Relaxed structures from a DFT study of SiF adsorbed on Si-terminated NiSi2(111)

They can include metastable forms and reference structures, such as a clean host or a free molecule. Learned potentials proposed many of the starting structures, and made any amorphous part.

A slab (FNi36Si73), relaxed in rev-vdW-DF2 with the first 54 atoms held:
110
Lattice="11.5344 0 0 -5.7672 9.9891 0 0 0 27.5" pbc="T T F"
Si 0 2.22 6
Si 3.845 2.22 6
Si 7.69 2.22 6
Si -1.922 5.55 6
Si 1.922 5.55 6
Si 5.767 5.55 6
Si -3.845 8.879 6
Si 0 8.879 6
Si 3.845 8.879 6
Ni 1.922 1.11 6.785
Ni 5.767 1.11 6.785
Ni 9.612 1.11 6.785
Ni 0 4.44 6.785
Ni 3.845 4.44 6.785
Ni 7.69 4.44 6.785
Ni -1.922 7.769 6.785
Ni 1.922 7.769 6.785
Ni 5.767 7.769 6.785
Si 0 0 7.57
Si 3.845 0 7.57
Si 7.69 0 7.57
Si -1.922 3.33 7.57
Si 1.922 3.33 7.57
Si 5.767 3.33 7.57
Si -3.845 6.659 7.57
Si 0 6.659 7.57
Si 3.845 6.659 7.57
Si 1.922 1.11 9.139
Si 5.767 1.11 9.139
Si 9.612 1.11 9.139
Si 0 4.44 9.139
Si 3.845 4.44 9.139
Si 7.69 4.44 9.139
Si -1.922 7.769 9.139
Si 1.922 7.769 9.139
Si 5.767 7.769 9.139
Ni 0 0 9.924
Ni 3.845 0 9.924
Ni 7.69 0 9.924
Ni -1.922 3.33 9.924
Ni 1.922 3.33 9.924
Ni 5.767 3.33 9.924
Ni -3.845 6.659 9.924
Ni 0 6.659 9.924
Ni 3.845 6.659 9.924
Si 0 2.22 10.709
Si 3.845 2.22 10.709
Si 7.69 2.22 10.709
Si -1.922 5.55 10.709
Si 1.922 5.55 10.709
Si 5.767 5.55 10.709
Si -3.845 8.879 10.709
Si 0 8.879 10.709
Si 3.845 8.879 10.709
Si -1.892 3.31 12.283
Si 1.937 3.303 12.27
Si 5.814 3.303 12.273
Si -3.799 6.653 12.275
Si 0.012 6.652 12.272
Si 3.875 6.661 12.27
Si -5.738 9.972 12.282
Si -1.894 9.952 12.275
Si 1.955 9.972 12.283
Ni 3.876 2.165 13.039
Ni 5.831 5.55 13.039
Ni 1.921 5.55 13.034
Ni 0.033 2.2 13.066
Ni 7.723 2.201 13.066
Ni -1.891 5.53 13.08
Ni -3.815 8.862 13.082
Ni 0.033 8.861 13.08
Ni 3.878 8.861 13.066
Si 3.874 4.422 13.579
Si 1.953 1.088 13.881
Si 5.807 1.089 13.877
Si 9.647 1.09 13.875
Si 0.031 4.416 13.879
Si 7.728 4.416 13.877
Si -1.889 7.75 13.882
Si 1.958 7.754 13.879
Si 5.802 7.754 13.881
Si 3.898 2.167 15.434
Si 1.962 5.527 15.43
Si 5.84 5.531 15.434
Si 0.043 2.182 15.465
Si 7.753 2.184 15.466
Si -1.87 5.51 15.472
Si -3.801 8.854 15.474
Si 0.061 8.854 15.472
Si 3.899 8.861 15.465
Ni 3.902 4.407 15.745
Ni 1.976 1.094 16.194
Ni 5.821 1.093 16.191
Ni 9.665 1.079 16.181
Ni 0.067 4.4 16.193
Ni 7.731 4.401 16.191
Ni -1.867 7.738 16.184
Ni 1.99 7.731 16.192
Ni 5.809 7.731 16.194
Si -1.869 3.302 16.921
Si -3.8 6.625 16.922
Si 0.064 6.623 16.918
Si -5.715 9.959 16.925
Si -1.869 9.968 16.922
Si 1.973 9.957 16.92
Si 2.079 3.359 16.986
Si 5.717 3.359 16.985
Si 3.898 6.511 16.986
Si 3.895 4.413 18.213
F 3.899 4.411 19.835

A slab (FNi36Si73), relaxed in rev-vdW-DF2 with the first 54 atoms held:
110
Lattice="11.5344 0 0 -5.7672 9.9891 0 0 0 27.5" pbc="T T F"
Si 0 2.22 6
Si 3.845 2.22 6
Si 7.69 2.22 6
Si -1.922 5.55 6
Si 1.922 5.55 6
Si 5.767 5.55 6
Si -3.845 8.879 6
Si 0 8.879 6
Si 3.845 8.879 6
Ni 1.922 1.11 6.785
Ni 5.767 1.11 6.785
Ni 9.612 1.11 6.785
Ni 0 4.44 6.785
Ni 3.845 4.44 6.785
Ni 7.69 4.44 6.785
Ni -1.922 7.769 6.785
Ni 1.922 7.769 6.785
Ni 5.767 7.769 6.785
Si 0 0 7.57
Si 3.845 0 7.57
Si 7.69 0 7.57
Si -1.922 3.33 7.57
Si 1.922 3.33 7.57
Si 5.767 3.33 7.57
Si -3.845 6.659 7.57
Si 0 6.659 7.57
Si 3.845 6.659 7.57
Si 1.922 1.11 9.139
Si 5.767 1.11 9.139
Si 9.612 1.11 9.139
Si 0 4.44 9.139
Si 3.845 4.44 9.139
Si 7.69 4.44 9.139
Si -1.922 7.769 9.139
Si 1.922 7.769 9.139
Si 5.767 7.769 9.139
Ni 0 0 9.924
Ni 3.845 0 9.924
Ni 7.69 0 9.924
Ni -1.922 3.33 9.924
Ni 1.922 3.33 9.924
Ni 5.767 3.33 9.924
Ni -3.845 6.659 9.924
Ni 0 6.659 9.924
Ni 3.845 6.659 9.924
Si 0 2.22 10.709
Si 3.845 2.22 10.709
Si 7.69 2.22 10.709
Si -1.922 5.55 10.709
Si 1.922 5.55 10.709
Si 5.767 5.55 10.709
Si -3.845 8.879 10.709
Si 0 8.879 10.709
Si 3.845 8.879 10.709
Si -1.894 3.311 12.276
Si 1.953 3.31 12.277
Si 5.801 3.322 12.271
Si -3.807 6.645 12.27
Si 0.036 6.64 12.275
Si 3.886 6.636 12.271
Si -5.737 9.966 12.275
Si -1.887 9.975 12.276
Si 1.952 9.969 12.275
Ni 7.714 2.205 13.05
Ni 3.88 8.848 13.05
Ni 0.031 2.197 13.07
Ni 3.884 2.212 13.058
Ni -1.889 5.528 13.056
Ni 1.966 5.527 13.059
Ni 5.817 5.539 13.087
Ni -3.81 8.86 13.054
Ni 0.033 8.857 13.062
Si 1.966 1.089 13.837
Si 9.635 1.081 13.821
Si 0.04 4.424 13.841
Si 5.804 1.091 13.856
Si 3.891 4.425 13.866
Si 7.737 4.415 13.885
Si -1.889 7.744 13.857
Si 1.962 7.745 13.854
Si 5.807 7.76 13.883
Si 0.041 2.18 15.448
Si 3.891 2.198 15.443
Si 7.736 2.201 15.438
Si -1.862 5.547 15.44
Si 1.978 5.506 15.443
Si -3.762 8.838 15.438
Si 3.906 8.835 15.437
Si 0.06 8.851 15.443
Si 5.845 5.534 15.475
Ni 1.975 1.075 16.126
Ni 9.621 1.052 16.102
Ni 0.05 4.405 16.131
Ni 5.812 1.088 16.161
Ni 3.914 4.416 16.171
Ni 7.77 4.413 16.203
Ni -1.847 7.749 16.167
Ni 1.981 7.724 16.158
Ni 5.839 7.76 16.203
Si 1.969 3.294 16.917
Si 5.836 3.303 16.893
Si -3.77 6.641 16.928
Si 0.058 6.609 16.897
Si 3.909 6.64 16.89
Si 1.948 9.943 16.878
Si -1.883 9.972 16.893
Si 0.054 0.003 16.98
Si -1.843 3.283 16.98
Si 10.459 1.541 18.439
F 9.466 0.967 19.593
